Relaxed structures: P63/mcm Ti5Si3(0001) on P-3m1 PtSe2(0001)

1 cell of Ti5Si3(0001) on 4 of PtSe2(0001), with [2-1-10] along [11-20]; the film is strained by +0.3% and +0.3% in the plane and +0.0% along its normal. The learned potential PET-MAD placed the film on the substrate, for up to three pairs of terminations. DFT then relaxed up to 6 Å on each side of the interface, with the rest of the substrate held and the rest of the film rigid, and the same atoms of each slab alone.

The interface (12 Pt, 24 Se, 15 Si and 25 Ti atoms), relaxed in r2SCAN+rVV10:
76
Lattice="7.4606 0 0 -3.7303 6.461 0 0 0 40.32" pbc="T T F"
Se 1.87 1.076 6.905
Se 5.601 1.076 6.905
Se 0.005 4.306 6.905
Se 3.736 4.306 6.905
Pt -1.86 3.23 8.21
Pt 1.87 3.23 8.21
Pt -3.725 6.46 8.21
Pt 0.005 6.46 8.21
Se 0.003 2.152 9.497
Se 3.733 2.152 9.497
Se -1.863 5.383 9.497
Se 1.868 5.383 9.497
Se 1.865 1.077 12.196
Se 5.595 1.077 12.196
Se 0 4.307 12.196
Se 3.73 4.307 12.196
Pt 0 0 13.499
Pt 3.73 0 13.499
Pt -1.865 3.231 13.499
Pt 1.865 3.231 13.499
Se 0 2.154 14.802
Se 3.73 2.154 14.802
Se -1.865 5.384 14.802
Se 1.865 5.384 14.802
Se 5.843 0.917 17.268
Se 3.24 4.316 17.746
Se -0.352 4.552 17.746
Pt 5.157 3.015 18.064
Se 1.457 1.431 18.23
Pt 3.678 0.627 18.268
Pt 3.421 6.377 18.995
Pt 1.44 3.703 19.269
Se 4.428 0.422 20.829
Se -0.278 3.07 20.931
Se -2.926 5.661 21.032
Se 2.864 3.078 21.593
Ti 6.627 0.849 21.885
Ti -0.725 5.236 21.962
Ti 3.837 1.453 23.269
Ti 1.04 3.06 23.329
Ti 3.812 4.644 23.333
Si 1.44 0.505 23.457
Si -1.627 3.05 23.473
Si 1.44 5.618 23.478
Ti 6.651 0.902 24.56
Ti -0.825 5.211 24.583
Si 4.383 0.508 25.822
Si -0.036 3.054 25.845
Ti 1.988 1.46 25.916
Ti 4.753 3.054 25.919
Ti 1.984 4.66 25.912
Si -3.082 5.606 25.85
Ti 6.634 0.901 27.143
Ti -0.821 5.213 27.144
Si 1.441 0.517 28.425
Ti 3.836 1.455 28.424
Si -1.62 3.056 28.424
Ti 1.054 3.051 28.425
Ti 3.831 4.663 28.427
Si 1.44 5.595 28.427
Ti 6.637 0.901 29.705
Ti -0.824 5.21 29.705
Ti 1.983 1.452 30.933
Ti 4.758 3.055 30.936
Ti 1.981 4.66 30.934
Si 4.379 0.507 30.97
Si -0.035 3.056 30.97
Si -3.082 5.605 30.973
Ti 6.636 0.904 32.391
Ti -0.823 5.21 32.39
Si 1.457 0.547 33.449
Ti 3.819 1.483 33.351
Ti 1.089 3.06 33.35
Ti 3.82 4.636 33.356
Si 1.458 5.569 33.45
Si -1.652 3.057 33.452

The strained slab of P63/mcm Ti5Si3(0001) alone (15 Si and 25 Ti atoms), relaxed in r2SCAN+rVV10:
40
Lattice="7.4606 0 0 -3.7303 6.461 0 0 0 25.6" pbc="T T F"
Ti 6.627 0.885 7.098
Ti -0.834 5.196 7.098
Si 1.437 0.513 8.241
Si -1.646 3.041 8.237
Si 1.438 5.567 8.24
Ti 3.854 1.381 8.527
Ti 0.981 3.04 8.528
Ti 3.854 4.698 8.528
Ti 6.628 0.888 9.589
Ti -0.833 5.195 9.589
Si 4.361 0.507 10.947
Ti 1.962 1.421 10.887
Si -0.029 3.042 10.948
Ti 4.769 3.042 10.886
Ti 1.962 4.662 10.888
Si -3.099 5.576 10.947
Ti 6.628 0.887 12.175
Ti -0.832 5.196 12.175
Si 1.432 0.503 13.459
Ti 3.828 1.441 13.458
Si -1.628 3.042 13.458
Ti 1.045 3.037 13.459
Ti 3.822 4.649 13.461
Si 1.431 5.581 13.46
Ti 6.629 0.888 14.739
Ti -0.833 5.196 14.739
Si 4.37 0.493 16.004
Ti 1.975 1.438 15.967
Si -0.043 3.042 16.004
Ti 4.75 3.041 15.97
Ti 1.973 4.646 15.969
Si -3.091 5.591 16.007
Ti 6.627 0.89 17.425
Ti -0.831 5.196 17.424
Ti 3.81 1.469 18.385
Ti 1.08 3.046 18.384
Ti 3.812 4.623 18.39
Si 1.448 0.533 18.483
Si -1.66 3.043 18.486
Si 1.449 5.555 18.484

The interface (12 Pt, 24 Se, 15 Si and 25 Ti atoms), relaxed in r2SCAN+rVV10:
76
Lattice="7.4606 0 0 -3.7303 6.461 0 0 0 40.32" pbc="T T F"
Se 1.87 1.076 6.694
Se 5.601 1.076 6.694
Se 0.005 4.306 6.694
Se 3.736 4.306 6.694
Pt -1.86 3.23 7.999
Pt 1.87 3.23 7.999
Pt -3.725 6.46 7.999
Pt 0.005 6.46 7.999
Se 0.003 2.152 9.286
Se 3.733 2.152 9.286
Se -1.863 5.383 9.286
Se 1.868 5.383 9.286
Se 1.865 1.077 11.985
Se 5.595 1.077 11.985
Se 0 4.307 11.985
Se 3.73 4.307 11.985
Pt 0 0 13.288
Pt 3.73 0 13.288
Pt -1.865 3.231 13.288
Pt 1.865 3.231 13.288
Se 0 2.154 14.591
Se 3.73 2.154 14.591
Se -1.865 5.384 14.591
Se 1.865 5.384 14.591
Se 5.404 1.11 17.111
Se 0.061 4.117 17.113
Se 3.857 4.446 17.111
Se 1.862 1.072 17.625
Pt 7.288 0.024 18.375
Pt 5.594 3.223 18.442
Pt 1.976 3.357 18.379
Pt 0.055 6.293 18.374
Se -0.487 1.789 20.062
Se 3.665 2.74 20.061
Se -1.317 5.134 20.059
Ti 1.862 1.068 20.4
Se 1.862 5.373 20.594
Ti 6.514 0.555 22.278
Ti 2.828 3.753 22.277
Ti -0.021 5.346 22.279
Si 4.101 1.404 22.418
Si 0.452 2.831 22.416
Si -2.69 5.418 22.416
Ti 5.594 3.218 23.417
Ti 1.864 1.063 23.481
Si -0.394 1.466 24.779
Si 3.341 2.818 24.777
Si -1.085 5.368 24.779
Ti 4.669 0.497 24.875
Ti 0.951 3.775 24.874
Ti 3.702 5.379 24.874
Ti 1.864 1.064 26.092
Ti 5.593 3.217 26.075
Ti 6.518 0.517 27.376
Si 4.127 1.449 27.376
Si 0.398 2.832 27.374
Ti 2.793 3.77 27.374
Si -2.663 5.371 27.374
Ti 0.011 5.366 27.374
Ti 1.863 1.064 28.65
Ti 5.593 3.216 28.646
Ti 4.657 0.521 29.921
Si -0.418 1.46 29.896
Si 3.348 2.841 29.894
Ti 0.937 3.753 29.92
Si -1.068 5.35 29.894
Ti 3.73 5.376 29.92
Ti 1.865 1.064 31.184
Ti 5.591 3.218 31.338
Ti 6.526 0.489 32.28
Ti 2.765 3.782 32.278
Ti 0.032 5.391 32.279
Si 4.105 1.449 32.509
Si 0.41 2.815 32.505
Si -2.652 5.393 32.509
Ti 1.86 1.069 33.661

The strained slab of P63/mcm Ti5Si3(0001) alone (15 Si and 25 Ti atoms), relaxed in r2SCAN+rVV10:
40
Lattice="7.4606 0 0 -3.7303 6.461 0 0 0 25.6" pbc="T T F"
Ti 1.861 1.059 6.494
Si 4.133 1.416 7.616
Si 0.416 2.848 7.62
Si -2.696 5.375 7.617
Ti 6.549 0.539 7.889
Ti 2.797 3.721 7.892
Ti -0.031 5.379 7.889
Ti 5.59 3.213 8.807
Ti 1.863 1.059 8.962
Ti 4.654 0.52 10.229
Ti 0.933 3.746 10.231
Ti 3.73 5.372 10.23
Si -0.415 1.462 10.278
Si 3.35 2.83 10.28
Si -1.079 5.346 10.28
Ti 1.862 1.06 11.511
Ti 5.593 3.213 11.523
Ti 6.517 0.513 12.803
Si 4.125 1.445 12.803
Si 0.396 2.828 12.801
Ti 2.792 3.766 12.8
Si -2.664 5.367 12.8
Ti 0.01 5.362 12.801
Ti 1.861 1.06 14.076
Ti 5.592 3.212 14.073
Ti 4.656 0.517 15.348
Si -0.42 1.456 15.322
Si 3.346 2.837 15.32
Ti 0.936 3.749 15.346
Si -1.069 5.346 15.32
Ti 3.728 5.372 15.347
Ti 1.864 1.06 16.61
Ti 5.59 3.214 16.764
Ti 6.524 0.484 17.707
Ti 2.764 3.778 17.704
Ti 0.031 5.387 17.705
Si 4.103 1.445 17.935
Si 0.409 2.811 17.931
Si -2.654 5.389 17.936
Ti 1.859 1.065 19.087

The interface (12 Pt, 24 Se, 15 Si and 25 Ti atoms), relaxed in r2SCAN+rVV10:
76
Lattice="7.4606 0 0 -3.7303 6.461 0 0 0 40.32" pbc="T T F"
Se 1.87 1.076 6.783
Se 5.601 1.076 6.783
Se 0.005 4.306 6.783
Se 3.736 4.306 6.783
Pt -1.86 3.23 8.088
Pt 1.87 3.23 8.088
Pt -3.725 6.46 8.088
Pt 0.005 6.46 8.088
Se 0.003 2.152 9.374
Se 3.733 2.152 9.374
Se -1.863 5.383 9.374
Se 1.868 5.383 9.374
Se 1.865 1.077 12.074
Se 5.595 1.077 12.074
Se 0 4.307 12.074
Se 3.73 4.307 12.074
Pt 0 0 13.377
Pt 3.73 0 13.377
Pt -1.865 3.231 13.377
Pt 1.865 3.231 13.377
Se 0 2.154 14.68
Se 3.73 2.154 14.68
Se -1.865 5.384 14.68
Se 1.865 5.384 14.68
Se 1.903 1.091 17.24
Se 5.595 1.073 17.2
Se 0.001 4.266 17.247
Se 3.696 4.32 17.248
Pt 0.009 0.009 18.502
Pt 5.583 3.228 18.508
Pt 0.006 6.447 18.506
Pt 1.863 3.229 18.582
Se -1.868 5.382 19.833
Se 3.75 2.093 19.873
Se -0.062 2.155 19.865
Se 1.91 5.439 19.883
Ti 3.762 1.009 22.25
Ti -0.901 2.581 22.284
Ti 2.788 5.846 22.288
Si 1.115 1.013 22.395
Si 4.119 3.546 22.388
Si 0.421 4.875 22.392
Ti -1.845 5.295 23.341
Ti 1.889 3.15 23.434
Si 2.657 0.984 24.721
Si -0.366 3.563 24.733
Si 3.379 4.891 24.737
Ti 0.005 0.996 24.825
Ti 4.697 2.586 24.815
Ti 0.971 5.856 24.818
Ti 1.891 3.145 26.044
Ti -1.838 5.302 26.033
Si 1.095 0.993 27.326
Ti 3.769 0.988 27.326
Ti -0.915 2.6 27.328
Si 4.155 3.532 27.328
Si 0.426 4.915 27.326
Ti 2.821 5.853 27.326
Ti 1.891 3.147 28.604
Ti -1.839 5.3 28.603
Si 2.697 0.992 29.835
Si -0.374 3.528 29.838
Si 3.356 4.918 29.836
Ti 0.028 0.992 29.878
Ti 4.69 2.606 29.878
Ti 0.961 5.839 29.876
Ti 1.893 3.146 31.178
Ti -1.839 5.302 31.178
Ti 3.77 0.996 32.253
Ti -0.91 2.597 32.254
Ti 2.818 5.855 32.254
Si 1.107 0.994 32.499
Si 4.149 3.544 32.492
Si 0.419 4.908 32.493
Ti 1.888 3.155 33.667
Ti -1.842 5.298 33.667

The strained slab of P63/mcm Ti5Si3(0001) alone (15 Si and 25 Ti atoms), relaxed in r2SCAN+rVV10:
40
Lattice="7.4606 0 0 -3.7303 6.461 0 0 0 25.6" pbc="T T F"
Si 1.03 0.988 7.039
Si 4.185 3.474 7.04
Si 0.455 4.964 7.042
Ti 3.712 0.989 7.216
Ti -0.887 2.64 7.215
Ti 2.845 5.797 7.216
Ti 1.89 3.141 8.15
Ti -1.84 5.295 8.15
Ti 0.013 0.988 9.605
Si 2.663 0.988 9.598
Ti 4.694 2.592 9.606
Si -0.362 3.548 9.596
Si 3.368 4.888 9.597
Ti 0.964 5.845 9.607
Ti 1.889 3.142 10.857
Ti -1.84 5.294 10.857
Si 1.094 0.988 12.142
Ti 3.768 0.983 12.142
Ti -0.916 2.595 12.144
Si 4.153 3.527 12.144
Si 0.424 4.91 12.142
Ti 2.82 5.848 12.142
Ti 1.889 3.142 13.419
Ti -1.841 5.295 13.419
Ti 0.026 0.987 14.694
Si 2.695 0.987 14.651
Ti 4.689 2.601 14.694
Si -0.376 3.523 14.654
Si 3.354 4.912 14.652
Ti 0.96 5.834 14.692
Ti 1.891 3.141 15.994
Ti -1.841 5.297 15.994
Ti 3.768 0.991 17.069
Ti -0.912 2.592 17.07
Ti 2.816 5.85 17.07
Si 1.105 0.989 17.315
Si 4.148 3.539 17.308
Si 0.418 4.903 17.309
Ti 1.887 3.15 18.483
Ti -1.843 5.293 18.483
